Relaxed structures from a DFT study of these cases:
- the reaction N-H* + Si(nPr)(OMe)3 → N-Si(nPr)(OMe)2* + MeOH (Si(nPr)(OMe)3 = trimethoxy(propyl)silane) on β-Si3N4(0001) with 6.0 OH and 6.0 NH per nm²
- the reaction O-H* + Si(nPr)(OMe)3 → O-Si(nPr)(OMe)2* + MeOH (Si(nPr)(OMe)3 = trimethoxy(propyl)silane) on β-Si3N4(0001) with 6.0 OH and 6.0 NH per nm²
- trimethoxy(propyl)silane adsorbed on β-Si3N4(0001) with 6.0 OH and 6.0 NH per nm²

They can include metastable forms and reference structures, such as a clean host or a free molecule. Learned potentials proposed many of the starting structures, and made any amorphous part.

A slab (C6H52N60O12Si46), relaxed in r2SCAN+rVV10 with the first 60 atoms held:
176
Lattice="13.1581 0 0 -6.5791 11.3953 0 0 0 30" pbc="T T F"
H 10.907 0.976 6
H 6.859 1.361 6
H 1.971 1.461 6
H 4.328 4.775 6
H 0.28 5.159 6
H 8.55 5.26 6
H -2.251 8.573 6
H 6.859 8.958 6
H 1.971 9.058 6
H 4.546 1.866 6.36
H -0.657 2.727 6.36
H 9.268 3.005 6.359
H -2.033 5.664 6.36
H 5.922 6.525 6.36
H 2.69 6.803 6.359
H 4.546 9.463 6.36
H -0.657 10.323 6.36
H -3.89 10.602 6.359
N 8.772 0 7.197
Si 10.487 0.212 7.197
Si 7.731 1.378 7.197
Si 1.52 2.207 7.197
N -0.203 2.392 7.197
N 4.609 2.426 7.197
N 8.752 2.779 7.197
N 2.193 3.798 7.197
Si 3.908 4.011 7.197
Si 1.152 5.177 7.197
Si 8.099 6.006 7.197
N -1.97 6.225 7.197
N 6.376 6.19 7.197
N 2.173 6.577 7.197
N -4.386 7.597 7.197
Si -2.672 7.809 7.197
Si 7.731 8.975 7.197
Si 1.52 9.804 7.197
N -0.203 9.989 7.197
N 4.609 10.023 7.197
N -4.406 10.375 7.197
N 4.386 0 8.649
N 10.985 1.02 8.649
N 1.97 1.372 8.649
N 6.782 1.406 8.649
Si 5.059 1.591 8.649
Si -1.152 2.42 8.649
Si 9.251 3.586 8.649
N -2.193 3.798 8.649
N 4.406 4.818 8.649
N 0.203 5.205 8.649
N 8.549 5.171 8.649
Si -1.52 5.39 8.649
Si 5.427 6.218 8.649
Si 2.672 7.384 8.649
N 4.386 7.597 8.649
N -2.173 8.617 8.649
N 1.97 8.969 8.649
N 6.782 9.003 8.649
Si 5.059 9.188 8.649
Si -1.152 10.017 8.649
Si -3.908 11.183 8.649
Si 10.494 0.197 10.101
Si 7.74 1.388 10.096
Si 1.502 2.209 10.097
N -0.224 2.396 10.102
N 4.615 2.411 10.103
N 8.761 2.791 10.098
N 2.191 3.797 10.116
Si 3.911 3.999 10.101
Si 1.16 5.188 10.096
Si 8.088 6.013 10.096
N -1.965 6.211 10.098
N 6.36 6.19 10.103
N 2.189 6.586 10.099
N -4.386 7.603 10.113
Si -2.666 7.798 10.097
Si 7.739 8.99 10.098
Si 1.506 9.805 10.099
N -0.219 9.994 10.099
N 4.611 10.001 10.102
N -4.392 10.389 10.1
N 2.195 11.393 10.122
N 1.94 1.374 11.547
N 6.796 1.4 11.543
N 0.216 5.226 11.544
N 8.554 5.193 11.537
N -2.16 8.596 11.547
N 1.945 8.966 11.549
N 6.797 9.03 11.548
N 10.995 0.99 11.554
Si 5.081 1.59 11.566
Si -1.173 2.405 11.566
Si 9.237 3.607 11.563
N 4.406 4.795 11.556
Si -1.506 5.385 11.559
Si 5.428 6.191 11.577
Si 2.672 7.396 11.562
Si 5.077 9.18 11.566
Si -1.163 10.006 11.561
Si -3.914 11.201 11.562
N 4.385 0.004 11.669
N 10.962 3.799 11.662
N 4.393 7.588 11.675
N 8.726 2.72 12.928
Si 10.464 0.228 13.025
Si 7.733 1.35 13.006
Si 1.529 2.214 13.011
N -0.175 2.412 12.974
N 4.583 2.453 12.981
Si 3.888 4.022 13.022
Si 1.148 5.151 13.007
Si 8.136 6.008 13.011
N -2.004 6.247 12.969
N 6.439 6.173 12.964
N 2.175 6.528 12.969
Si -2.687 7.823 13.011
Si 7.731 8.954 13.011
Si 1.536 9.803 13.017
N -0.169 10.009 12.973
N 4.565 10.041 12.971
N -4.401 10.335 12.97
N 2.184 3.791 13.12
N -4.381 7.607 13.124
N 2.189 11.381 13.157
H 4.117 1.829 13.639
H -0.478 3.129 13.633
H -2.472 5.625 13.628
H 2.951 6.414 13.621
H 4.093 9.417 13.626
H -3.624 10.232 13.623
H -0.465 10.736 13.624
H 9.307 2.891 13.74
H 6.079 6.739 13.726
H 1.881 0.432 14.222
H 11.846 1.392 14.247
H -0.561 5.756 14.222
H 1.869 8.003 14.199
H -1.311 9.007 14.223
H 6.015 9.568 14.201
O 10.937 1.065 14.344
O 6.754 1.309 14.32
O 2.057 1.384 14.317
H 6.055 1.981 14.252
O 0.169 5.12 14.316
O 8.768 5.204 14.274
O -2.224 8.686 14.322
O 6.756 8.948 14.323
O 2.049 8.953 14.317
O 4.212 4.888 14.36
H 5.101 5.109 14.68
H 8.197 4.679 14.875
H 4.38 7.271 15.681
O 5.983 6.042 16.05
H 8.166 2.079 16.194
O 7.447 3.999 16.231
C 5.142 7.131 16.45
H 8.32 7.631 16.439
H -3.65 6.363 16.469
H 5.732 8.045 16.536
C 8.282 2.977 16.798
H 9.326 3.299 16.787
H 4.106 4.117 17.127
C 8.944 7.039 17.117
Si 6.806 5.185 17.188
H -2.64 8.525 17.154
H 4.64 6.915 17.397
H 5.131 2.716 17.505
H 7.982 2.758 17.826
C 4.735 3.658 17.894
C -3.252 7.958 17.858
C 8.052 6.224 18.067
O 5.798 4.531 18.285
H -2.584 7.386 18.507
H -3.795 8.669 18.486
H 8.665 5.593 18.721
H 7.509 6.896 18.743
H 4.132 3.452 18.777

A slab (C6H52N60O12Si46), relaxed in r2SCAN+rVV10 with the first 60 atoms held:
176
Lattice="13.1581 0 0 -6.5791 11.3953 0 0 0 30" pbc="T T F"
H 10.907 0.976 6
H 6.859 1.361 6
H 1.971 1.461 6
H 4.328 4.775 6
H 0.28 5.159 6
H 8.55 5.26 6
H -2.251 8.573 6
H 6.859 8.958 6
H 1.971 9.058 6
H 4.546 1.866 6.36
H -0.657 2.727 6.36
H 9.268 3.005 6.359
H -2.033 5.664 6.36
H 5.922 6.525 6.36
H 2.69 6.803 6.359
H 4.546 9.463 6.36
H -0.657 10.323 6.36
H -3.89 10.602 6.359
N 8.772 0 7.197
Si 10.487 0.212 7.197
Si 7.731 1.378 7.197
Si 1.52 2.207 7.197
N -0.203 2.392 7.197
N 4.609 2.426 7.197
N 8.752 2.779 7.197
N 2.193 3.798 7.197
Si 3.908 4.011 7.197
Si 1.152 5.177 7.197
Si 8.099 6.006 7.197
N -1.97 6.225 7.197
N 6.376 6.19 7.197
N 2.173 6.577 7.197
N -4.386 7.597 7.197
Si -2.672 7.809 7.197
Si 7.731 8.975 7.197
Si 1.52 9.804 7.197
N -0.203 9.989 7.197
N 4.609 10.023 7.197
N -4.406 10.375 7.197
N 4.386 0 8.649
N 10.985 1.02 8.649
N 1.97 1.372 8.649
N 6.782 1.406 8.649
Si 5.059 1.591 8.649
Si -1.152 2.42 8.649
Si 9.251 3.586 8.649
N -2.193 3.798 8.649
N 4.406 4.818 8.649
N 0.203 5.205 8.649
N 8.549 5.171 8.649
Si -1.52 5.39 8.649
Si 5.427 6.218 8.649
Si 2.672 7.384 8.649
N 4.386 7.597 8.649
N -2.173 8.617 8.649
N 1.97 8.969 8.649
N 6.782 9.003 8.649
Si 5.059 9.188 8.649
Si -1.152 10.017 8.649
Si -3.908 11.183 8.649
Si 10.487 0.201 10.099
Si 7.738 1.389 10.097
Si 1.506 2.211 10.095
N -0.219 2.393 10.098
N 4.612 2.41 10.099
N 8.763 2.79 10.097
N 2.193 3.801 10.122
Si 3.914 3.999 10.099
Si 1.162 5.192 10.1
Si 8.085 6.007 10.096
N -1.963 6.205 10.102
N 6.359 6.199 10.099
N 2.191 6.59 10.102
N -4.383 7.595 10.116
Si -2.663 7.793 10.097
Si 7.74 8.984 10.098
Si 1.503 9.805 10.098
N -0.222 9.995 10.1
N 4.617 10.01 10.102
N -4.394 10.387 10.102
N 2.188 11.393 10.114
N 10.966 1.011 11.543
N 1.964 1.385 11.541
N 6.793 1.429 11.546
N 4.42 4.799 11.549
N 8.525 5.17 11.544
N -2.159 8.59 11.549
N 1.94 8.97 11.549
Si 5.073 1.586 11.561
Si -1.163 2.396 11.564
Si 9.248 3.6 11.56
N 0.223 5.231 11.553
Si -1.498 5.379 11.565
Si 5.417 6.213 11.562
Si 2.671 7.406 11.565
N 6.802 9.012 11.551
Si 5.083 9.202 11.575
Si -1.164 10.002 11.564
Si -3.92 11.201 11.567
N -2.191 3.795 11.664
N 4.39 7.608 11.674
N -2.197 11.392 11.67
N -0.142 2.394 12.935
Si 10.468 0.245 13.022
Si 7.726 1.361 13.011
Si 1.546 2.223 13.005
N 4.571 2.446 12.97
N 8.749 2.74 12.97
Si 3.9 4.026 13.016
Si 1.152 5.153 13.021
Si 8.121 6.013 13.008
N -2.004 6.237 12.975
N 6.416 6.215 12.969
N 2.183 6.531 12.971
Si -2.683 7.814 13.011
Si 7.728 8.947 13.017
Si 1.542 9.817 13.013
N -0.169 10.015 12.972
N 4.595 10.089 12.961
N -4.422 10.336 12.981
N 8.762 0.003 13.126
N -4.376 7.59 13.122
N 2.205 3.804 13.155
H 4.087 1.826 13.62
H 9.526 2.635 13.625
H -2.481 5.616 13.628
H 2.959 6.432 13.625
H 6.122 6.942 13.622
H -3.65 10.248 13.643
H -0.466 10.742 13.623
H -0.56 2.885 13.717
H 4.308 9.486 13.725
H 6.007 1.957 14.218
H 8.463 4.226 14.209
H 5.285 5.218 14.203
H -0.559 5.76 14.231
H 1.862 8.023 14.201
H -1.315 9.017 14.211
H 1.848 0.462 14.256
O 10.814 1.175 14.311
O 6.743 1.328 14.318
O 2.103 1.398 14.305
O 4.375 4.894 14.318
O 0.183 5.14 14.336
O 8.638 5.178 14.314
O -2.225 8.687 14.317
O 6.789 8.794 14.335
O 2.039 8.973 14.322
H 6.248 9.512 14.708
H 11.654 1.101 14.804
H 0.13 3.026 15.869
H 3.946 8.528 15.914
O -0.341 1.031 16.11
O 5.254 10.097 16.111
H -4.962 9.498 16.367
H -4.343 11.131 16.52
C 0.231 2.245 16.622
C 4.702 8.874 16.619
H 5.488 8.122 16.72
H 1.293 2.102 16.826
H 9.578 0.066 17.129
H -2.608 9.444 17.119
C -4.623 10.241 17.096
Si 5.883 11.204 17.157
H 10.159 1.726 17.349
H -0.287 2.561 17.532
H 4.222 9.037 17.587
C 10.06 0.751 17.832
C -3.398 9.705 17.824
C -5.777 10.597 18.047
O 11.339 0.258 18.244
H -3.649 8.806 18.393
H -3.004 10.443 18.526
H 7.106 9.722 18.649
H 9.441 0.852 18.722
H -5.454 11.356 18.77

A slab (C6H52N60O12Si46), relaxed in r2SCAN+rVV10 with the first 60 atoms held:
176
Lattice="13.1581 0 0 -6.5791 11.3953 0 0 0 30" pbc="T T F"
H 10.907 0.976 6
H 6.859 1.361 6
H 1.971 1.461 6
H 4.328 4.775 6
H 0.28 5.159 6
H 8.55 5.26 6
H -2.251 8.573 6
H 6.859 8.958 6
H 1.971 9.058 6
H 4.546 1.866 6.36
H -0.657 2.727 6.36
H 9.268 3.005 6.359
H -2.033 5.664 6.36
H 5.922 6.525 6.36
H 2.69 6.803 6.359
H 4.546 9.463 6.36
H -0.657 10.323 6.36
H -3.89 10.602 6.359
N 8.772 0 7.197
Si 10.487 0.212 7.197
Si 7.731 1.378 7.197
Si 1.52 2.207 7.197
N -0.203 2.392 7.197
N 4.609 2.426 7.197
N 8.752 2.779 7.197
N 2.193 3.798 7.197
Si 3.908 4.011 7.197
Si 1.152 5.177 7.197
Si 8.099 6.006 7.197
N -1.97 6.225 7.197
N 6.376 6.19 7.197
N 2.173 6.577 7.197
N -4.386 7.597 7.197
Si -2.672 7.809 7.197
Si 7.731 8.975 7.197
Si 1.52 9.804 7.197
N -0.203 9.989 7.197
N 4.609 10.023 7.197
N -4.406 10.375 7.197
N 4.386 0 8.649
N 10.985 1.02 8.649
N 1.97 1.372 8.649
N 6.782 1.406 8.649
Si 5.059 1.591 8.649
Si -1.152 2.42 8.649
Si 9.251 3.586 8.649
N -2.193 3.798 8.649
N 4.406 4.818 8.649
N 0.203 5.205 8.649
N 8.549 5.171 8.649
Si -1.52 5.39 8.649
Si 5.427 6.218 8.649
Si 2.672 7.384 8.649
N 4.386 7.597 8.649
N -2.173 8.617 8.649
N 1.97 8.969 8.649
N 6.782 9.003 8.649
Si 5.059 9.188 8.649
Si -1.152 10.017 8.649
Si -3.908 11.183 8.649
N 8.772 0 10.117
Si 10.492 0.198 10.097
Si 7.737 1.389 10.099
Si 1.507 2.208 10.102
N -0.219 2.396 10.099
N 4.615 2.409 10.103
N 8.763 2.791 10.1
N 2.193 3.799 10.116
Si 3.913 3.996 10.097
Si 1.161 5.188 10.097
Si 8.084 6.009 10.098
N -1.97 6.206 10.097
N 6.359 6.197 10.099
N 2.185 6.59 10.099
N -4.385 7.597 10.122
Si -2.665 7.796 10.098
Si 7.742 8.99 10.097
Si 1.503 9.807 10.097
N -0.222 9.994 10.101
N 4.614 10.005 10.1
N -4.393 10.391 10.104
N 10.999 0.991 11.548
N 4.413 4.798 11.544
N 0.215 5.229 11.545
N 1.943 8.974 11.548
N 6.801 9.02 11.547
N 1.945 1.38 11.558
N 6.799 1.424 11.553
Si 5.076 1.591 11.574
Si -1.164 2.403 11.561
Si 9.241 3.603 11.562
N 8.517 5.173 11.551
Si -1.505 5.381 11.556
Si 5.412 6.205 11.559
Si 2.663 7.405 11.562
N -2.16 8.588 11.551
Si 5.082 9.183 11.561
Si -1.168 10.004 11.565
Si -3.915 11.204 11.574
N 4.386 0.002 11.666
N 10.962 3.793 11.657
N 4.385 7.598 11.661
Si 10.476 0.219 13.013
Si 7.733 1.356 13.014
Si 1.535 2.22 13.025
N -0.171 2.421 12.969
N 4.574 2.458 12.969
N 8.755 2.735 12.973
Si 3.885 4.023 13.01
Si 1.146 5.164 13.011
Si 8.112 6.015 13.018
N -2.024 6.23 12.958
N 6.408 6.223 12.969
N 2.169 6.543 12.97
Si -2.686 7.813 13.016
Si 7.738 8.962 13.012
Si 1.536 9.816 13.014
N -0.168 10.015 12.972
N 4.573 10.037 12.971
N -4.405 10.332 12.968
N 2.187 3.81 13.127
N 2.202 11.393 13.132
N -4.386 7.595 13.158
H 9.531 2.635 13.628
H -0.474 3.14 13.626
H -2.486 5.608 13.621
H 2.944 6.436 13.625
H 6.113 6.958 13.613
H 4.094 9.416 13.624
H -0.473 10.723 13.64
H 4.192 1.865 13.708
H -3.706 10.345 13.713
H 11.851 1.41 14.218
H 8.441 4.224 14.224
H 5.253 5.251 14.177
H -0.565 5.764 14.235
H 1.872 8.035 14.234
H -1.284 8.993 14.199
H 6.008 9.554 14.208
O 10.938 1.088 14.316
O 6.805 1.257 14.345
O 4.344 4.92 14.299
O 0.165 5.128 14.317
O 8.621 5.175 14.323
O -2.18 8.635 14.325
O 6.736 8.915 14.306
O 2.06 8.985 14.32
O 2.051 1.503 14.381
H 6.022 1.817 14.416
H 1.987 0.557 14.554
H -4.694 9.273 15.895
O -3.426 10.895 15.981
O 4.567 1.684 16.055
H 5.28 3.605 16.081
H 0.17 11.078 16.318
H -0.757 9.592 16.371
C -3.959 9.697 16.576
C 5.319 2.716 16.709
H -3.164 8.967 16.735
H 6.357 2.401 16.842
Si 3.966 0.493 17.017
C -0.247 10.33 17.001
H 2.044 2.684 17.088
H 1.608 9.208 17.072
H 1.056 1.224 17.277
H -4.452 9.924 17.526
H 4.888 2.963 17.683
C 1.793 1.865 17.768
C 0.884 9.649 17.76
C -1.274 10.995 17.928
O 2.952 1.118 18.131
H 0.5 8.859 18.409
H 1.413 10.367 18.391
H 5.809 0.316 18.59
H -1.72 10.251 18.597
H 1.359 2.271 18.681

A slab (C6H52N60O12Si46), relaxed in r2SCAN+rVV10 with the first 60 atoms held:
176
Lattice="13.1581 0 0 -6.5791 11.3953 0 0 0 30" pbc="T T F"
H 10.907 0.976 6
H 6.859 1.361 6
H 1.971 1.461 6
H 4.328 4.775 6
H 0.28 5.159 6
H 8.55 5.26 6
H -2.251 8.573 6
H 6.859 8.958 6
H 1.971 9.058 6
H 4.546 1.866 6.36
H -0.657 2.727 6.36
H 9.268 3.005 6.359
H -2.033 5.664 6.36
H 5.922 6.525 6.36
H 2.69 6.803 6.359
H 4.546 9.463 6.36
H -0.657 10.323 6.36
H -3.89 10.602 6.359
N 8.772 0 7.197
Si 10.487 0.212 7.197
Si 7.731 1.378 7.197
Si 1.52 2.207 7.197
N -0.203 2.392 7.197
N 4.609 2.426 7.197
N 8.752 2.779 7.197
N 2.193 3.798 7.197
Si 3.908 4.011 7.197
Si 1.152 5.177 7.197
Si 8.099 6.006 7.197
N -1.97 6.225 7.197
N 6.376 6.19 7.197
N 2.173 6.577 7.197
N -4.386 7.597 7.197
Si -2.672 7.809 7.197
Si 7.731 8.975 7.197
Si 1.52 9.804 7.197
N -0.203 9.989 7.197
N 4.609 10.023 7.197
N -4.406 10.375 7.197
N 4.386 0 8.649
N 10.985 1.02 8.649
N 1.97 1.372 8.649
N 6.782 1.406 8.649
Si 5.059 1.591 8.649
Si -1.152 2.42 8.649
Si 9.251 3.586 8.649
N -2.193 3.798 8.649
N 4.406 4.818 8.649
N 0.203 5.205 8.649
N 8.549 5.171 8.649
Si -1.52 5.39 8.649
Si 5.427 6.218 8.649
Si 2.672 7.384 8.649
N 4.386 7.597 8.649
N -2.173 8.617 8.649
N 1.97 8.969 8.649
N 6.782 9.003 8.649
Si 5.059 9.188 8.649
Si -1.152 10.017 8.649
Si -3.908 11.183 8.649
N 8.774 0.004 10.121
Si 10.494 0.201 10.099
Si 7.741 1.394 10.101
Si 1.506 2.208 10.097
N -0.219 2.398 10.098
N 4.618 2.407 10.103
N 8.769 2.792 10.101
N 2.198 3.795 10.116
Si 3.917 3.993 10.097
Si 1.161 5.182 10.098
Si 8.082 6.004 10.099
N -1.963 6.216 10.102
N 6.357 6.195 10.1
N 2.183 6.588 10.103
N 8.764 7.594 10.115
Si -2.676 7.802 10.096
Si 7.736 8.986 10.098
Si 1.51 9.809 10.096
N -0.217 9.991 10.099
N 4.613 10.006 10.099
N -4.401 10.389 10.097
N 1.942 1.372 11.548
N 4.421 4.79 11.548
N 0.223 5.198 11.549
N -2.218 8.63 11.537
N 1.98 8.988 11.541
N 6.792 9.025 11.548
N 11.003 0.997 11.551
N 6.804 1.429 11.556
Si 5.085 1.579 11.567
Si -1.162 2.414 11.561
Si 9.252 3.604 11.566
N 8.519 5.169 11.55
Si -1.497 5.402 11.571
Si 5.417 6.202 11.563
Si 2.659 7.404 11.565
Si 5.071 9.181 11.561
Si -1.164 10 11.56
Si -3.912 11.197 11.559
N 4.383 0 11.656
N -2.187 3.806 11.663
N 4.382 7.59 11.671
N -1.995 6.298 12.935
N -0.141 9.987 12.917
Si 10.478 0.225 13.017
Si 7.729 1.351 13.029
Si 1.541 2.217 13.01
N -0.163 2.425 12.969
N 4.579 2.439 12.976
N 8.766 2.728 12.967
Si 3.899 4.012 13.009
Si 1.145 5.146 13.012
Si 8.123 6.009 13.018
N 6.411 6.212 12.971
N 2.16 6.534 12.982
Si -2.696 7.839 13
Si 7.723 8.956 13.013
Si 1.538 9.821 13.005
N 4.571 10.038 12.973
N -4.409 10.334 12.971
N 2.207 3.793 13.125
N 8.757 7.596 13.138
N 8.785 0.002 13.157
H 4.113 1.815 13.634
H 9.536 2.643 13.63
H -0.475 3.129 13.637
H 2.95 6.435 13.619
H 6.115 6.943 13.618
H 4.085 9.418 13.62
H -3.637 10.24 13.631
H -1.984 5.754 13.789
H -0.631 10.151 13.788
H 1.873 0.431 14.214
H 11.87 1.401 14.217
H 6.029 1.983 14.233
H 8.438 4.224 14.232
H 5.266 5.22 14.205
H 1.806 8.045 14.231
H 6.005 9.556 14.214
O 10.957 1.083 14.324
O 2.051 1.381 14.32
O 4.355 4.89 14.315
O 0.139 5.052 14.293
O 8.593 5.178 14.343
O -2.24 8.764 14.271
O 6.742 8.931 14.322
O 2.049 8.983 14.318
O 6.776 1.373 14.351
H 0.238 5.724 15
H -2.012 8.251 15.074
H 2.518 5.97 16.012
H -3.812 6.603 16.218
H 0.536 9.75 16.242
O 0.651 6.803 16.258
O -1.848 7.169 16.401
H 2.514 7.662 16.575
H -1.148 10.097 16.577
C 2.024 6.691 16.665
H 6.831 0.734 16.875
C -3.179 7.109 16.945
C -0.161 10.01 17.046
H -3.555 8.119 17.119
Si -0.507 7.226 17.357
H -1.575 4.532 17.58
C 0.238 11.353 17.642
H 2.099 6.334 17.696
H 0.177 4.333 17.788
H -3.184 6.553 17.885
C -0.189 8.883 18.093
H 1.237 11.296 18.081
C -0.733 4.722 18.252
H 6.124 0.259 18.431
O -0.601 6.114 18.541
H 0.771 8.845 18.623
H -0.938 9.095 18.865
H -0.904 4.2 19.192

A slab (C6H52N60O12Si46), relaxed in r2SCAN+rVV10 with the first 60 atoms held:
176
Lattice="13.1581 0 0 -6.5791 11.3953 0 0 0 30" pbc="T T F"
H 10.907 0.976 6
H 6.859 1.361 6
H 1.971 1.461 6
H 4.328 4.775 6
H 0.28 5.159 6
H 8.55 5.26 6
H -2.251 8.573 6
H 6.859 8.958 6
H 1.971 9.058 6
H 4.546 1.866 6.36
H -0.657 2.727 6.36
H 9.268 3.005 6.359
H -2.033 5.664 6.36
H 5.922 6.525 6.36
H 2.69 6.803 6.359
H 4.546 9.463 6.36
H -0.657 10.323 6.36
H -3.89 10.602 6.359
N 8.772 0 7.197
Si 10.487 0.212 7.197
Si 7.731 1.378 7.197
Si 1.52 2.207 7.197
N -0.203 2.392 7.197
N 4.609 2.426 7.197
N 8.752 2.779 7.197
N 2.193 3.798 7.197
Si 3.908 4.011 7.197
Si 1.152 5.177 7.197
Si 8.099 6.006 7.197
N -1.97 6.225 7.197
N 6.376 6.19 7.197
N 2.173 6.577 7.197
N -4.386 7.597 7.197
Si -2.672 7.809 7.197
Si 7.731 8.975 7.197
Si 1.52 9.804 7.197
N -0.203 9.989 7.197
N 4.609 10.023 7.197
N -4.406 10.375 7.197
N 4.386 0 8.649
N 10.985 1.02 8.649
N 1.97 1.372 8.649
N 6.782 1.406 8.649
Si 5.059 1.591 8.649
Si -1.152 2.42 8.649
Si 9.251 3.586 8.649
N -2.193 3.798 8.649
N 4.406 4.818 8.649
N 0.203 5.205 8.649
N 8.549 5.171 8.649
Si -1.52 5.39 8.649
Si 5.427 6.218 8.649
Si 2.672 7.384 8.649
N 4.386 7.597 8.649
N -2.173 8.617 8.649
N 1.97 8.969 8.649
N 6.782 9.003 8.649
Si 5.059 9.188 8.649
Si -1.152 10.017 8.649
Si -3.908 11.183 8.649
N 8.773 0 10.118
Si 10.494 0.195 10.097
Si 7.738 1.389 10.101
Si 1.503 2.208 10.097
N -0.222 2.397 10.098
N 4.617 2.413 10.105
N 8.762 2.791 10.102
N 2.188 3.796 10.115
Si 3.908 4 10.099
Si 1.16 5.188 10.095
Si 8.087 6.01 10.096
N -1.965 6.209 10.099
N 6.361 6.191 10.099
N 2.183 6.588 10.097
N -4.385 7.6 10.121
Si -2.665 7.798 10.099
Si 7.74 8.99 10.101
Si 1.506 9.806 10.097
N -0.22 9.999 10.099
N 4.616 10.003 10.102
N -4.387 10.387 10.1
N 10.997 0.993 11.547
N 1.939 1.371 11.547
N 4.384 4.811 11.546
N 0.216 5.225 11.544
N 8.553 5.187 11.54
N -2.155 8.596 11.549
N 1.945 8.969 11.545
N 6.801 1.424 11.559
Si 5.08 1.604 11.579
Si -1.167 2.404 11.559
Si 9.241 3.607 11.562
Si -1.505 5.384 11.559
Si 5.419 6.197 11.565
Si 2.669 7.399 11.559
N 6.803 9.027 11.554
Si 5.083 9.176 11.567
Si -1.161 10.011 11.562
Si -3.909 11.201 11.564
N 4.391 0.01 11.675
N 10.962 3.796 11.663
N 4.386 7.593 11.659
N 6.445 6.198 12.922
Si 10.477 0.216 13.012
Si 7.732 1.356 13.023
Si 1.53 2.212 13.009
N -0.175 2.421 12.965
N 4.586 2.48 12.977
N 8.749 2.741 12.979
Si 3.891 4.041 13.018
Si 1.15 5.154 13.006
Si 8.125 6.023 13.005
N -2.004 6.241 12.972
N 2.172 6.532 12.966
Si -2.676 7.822 13.016
Si 7.728 8.946 13.027
Si 1.546 9.813 13.01
N -0.16 10.014 12.969
N 4.575 10.037 12.973
N -4.394 10.325 12.968
N 2.183 3.791 13.136
N 2.203 11.393 13.127
N -4.369 7.601 13.155
H 9.531 2.635 13.626
H -0.475 3.144 13.618
H -2.494 5.622 13.619
H 2.943 6.441 13.629
H 4.118 9.415 13.639
H -3.618 10.227 13.622
H -0.447 10.743 13.622
H 4.227 1.879 13.718
H 5.98 6.506 13.768
H 1.848 0.407 14.176
H 11.847 1.414 14.217
H 8.465 4.233 14.192
H -0.577 5.751 14.199
H 1.873 8.028 14.222
H -1.276 9.003 14.192
O 10.934 1.091 14.314
O 2.004 1.359 14.317
O 4.296 5.007 14.266
O 0.163 5.126 14.311
O 8.65 5.182 14.308
O -2.189 8.685 14.316
O 2.057 8.977 14.318
O 6.778 8.955 14.35
H 6.038 9.575 14.254
O 6.82 1.219 14.365
H 6.079 1.806 14.565
H 4.766 4.683 15.065
H -2.124 11.152 15.319
H 2.274 3.685 15.917
O 4.585 1.695 15.967
C 4.267 0.331 16.226
H 7.16 3.12 16.348
H 7.201 4.9 16.378
H 3.212 0.213 16.489
O 5.323 4.095 16.563
C 6.737 4.016 16.81
H 0.516 5.42 16.787
Si 4.29 2.907 17.038
C 2.569 3.563 16.964
H -1.682 11.329 17.025
H 2.985 5.66 17.223
H 1.887 2.801 17.364
C 2.39 4.888 17.721
C 0.934 5.328 17.791
H 6.921 3.986 17.885
H 0.332 4.595 18.335
H 0.831 6.29 18.297
O 4.736 2.438 18.535
H 2.8 4.806 18.735
H 3.575 0.88 19.28
C 3.889 1.896 19.536
H 2.999 2.514 19.684
H 4.45 1.862 20.469
